Relaxed structures from a DFT study of the gas-phase oxidative addition Ru(dmbd)(CO)2 + CH3OH → RuH(CH3O)(dmbd)(CO)2; dmbd: 2,3-dimethylbutadiene

They can include metastable forms and fragments. Learned potentials proposed many of the starting structures.

A free molecule (9 C, 14 H, 3 O and 1 Ru atoms, singlet), relaxed in ωB97X-D3(BJ):
27
pbc="F F F"
Ru 0.557 0.566 -0.07
C 0.116 -1.455 0.654
H 0.468 -1.779 1.638
H 0.5 -2.024 -0.195
C -1.079 -0.714 0.608
C -1.903 -0.488 1.85
H -2.76 -1.182 1.853
H -1.301 -0.694 2.746
H -2.289 0.537 1.923
C -1.463 -0.126 -0.675
C -0.609 -0.301 -1.771
H 0.048 -1.162 -1.905
H -0.82 0.28 -2.672
C -2.696 0.734 -0.792
H -2.628 1.381 -1.677
H -3.577 0.082 -0.917
H -2.859 1.365 0.089
C 3.254 -0.751 -0.416
H 3.799 0.146 -0.046
H 3.96 -1.3 -1.072
H 3.069 -1.398 0.473
O 2.094 -0.447 -1.121
C 1.202 2.029 -1.161
O 1.597 2.843 -1.846
C 1.576 0.967 1.483
O 2.136 1.195 2.449
H -0.393 1.695 0.569

The reactants' complex (9 C, 14 H, 3 O and 1 Ru atoms, singlet), relaxed in ωB97X-D3(BJ):
27
pbc="F F F"
Ru 0.106 0.685 0.581
C 1.668 1.349 -0.641
H 2.697 1.361 -0.262
H 1.416 2.269 -1.18
C 1.218 0.069 -1.184
C 2.161 -1.099 -1.332
H 2.998 -1.005 -0.626
H 1.674 -2.069 -1.16
H 2.587 -1.111 -2.35
C -0.167 0.006 -1.484
C -0.944 1.204 -1.243
H -2.031 1.089 -1.348
H -0.583 2.167 -1.615
C -0.851 -1.281 -1.878
H -0.395 -2.165 -1.411
H -0.805 -1.411 -2.972
H -1.912 -1.255 -1.592
C 1.3 -0.079 1.84
O 2.064 -0.533 2.568
C -0.213 2.296 1.509
O -0.3 3.348 1.964
C -1.864 -0.789 2.635
H -1.049 -1.478 2.895
H -1.765 0.126 3.24
H -2.83 -1.279 2.837
O -1.73 -0.5 1.24
H -2.448 0.084 0.97
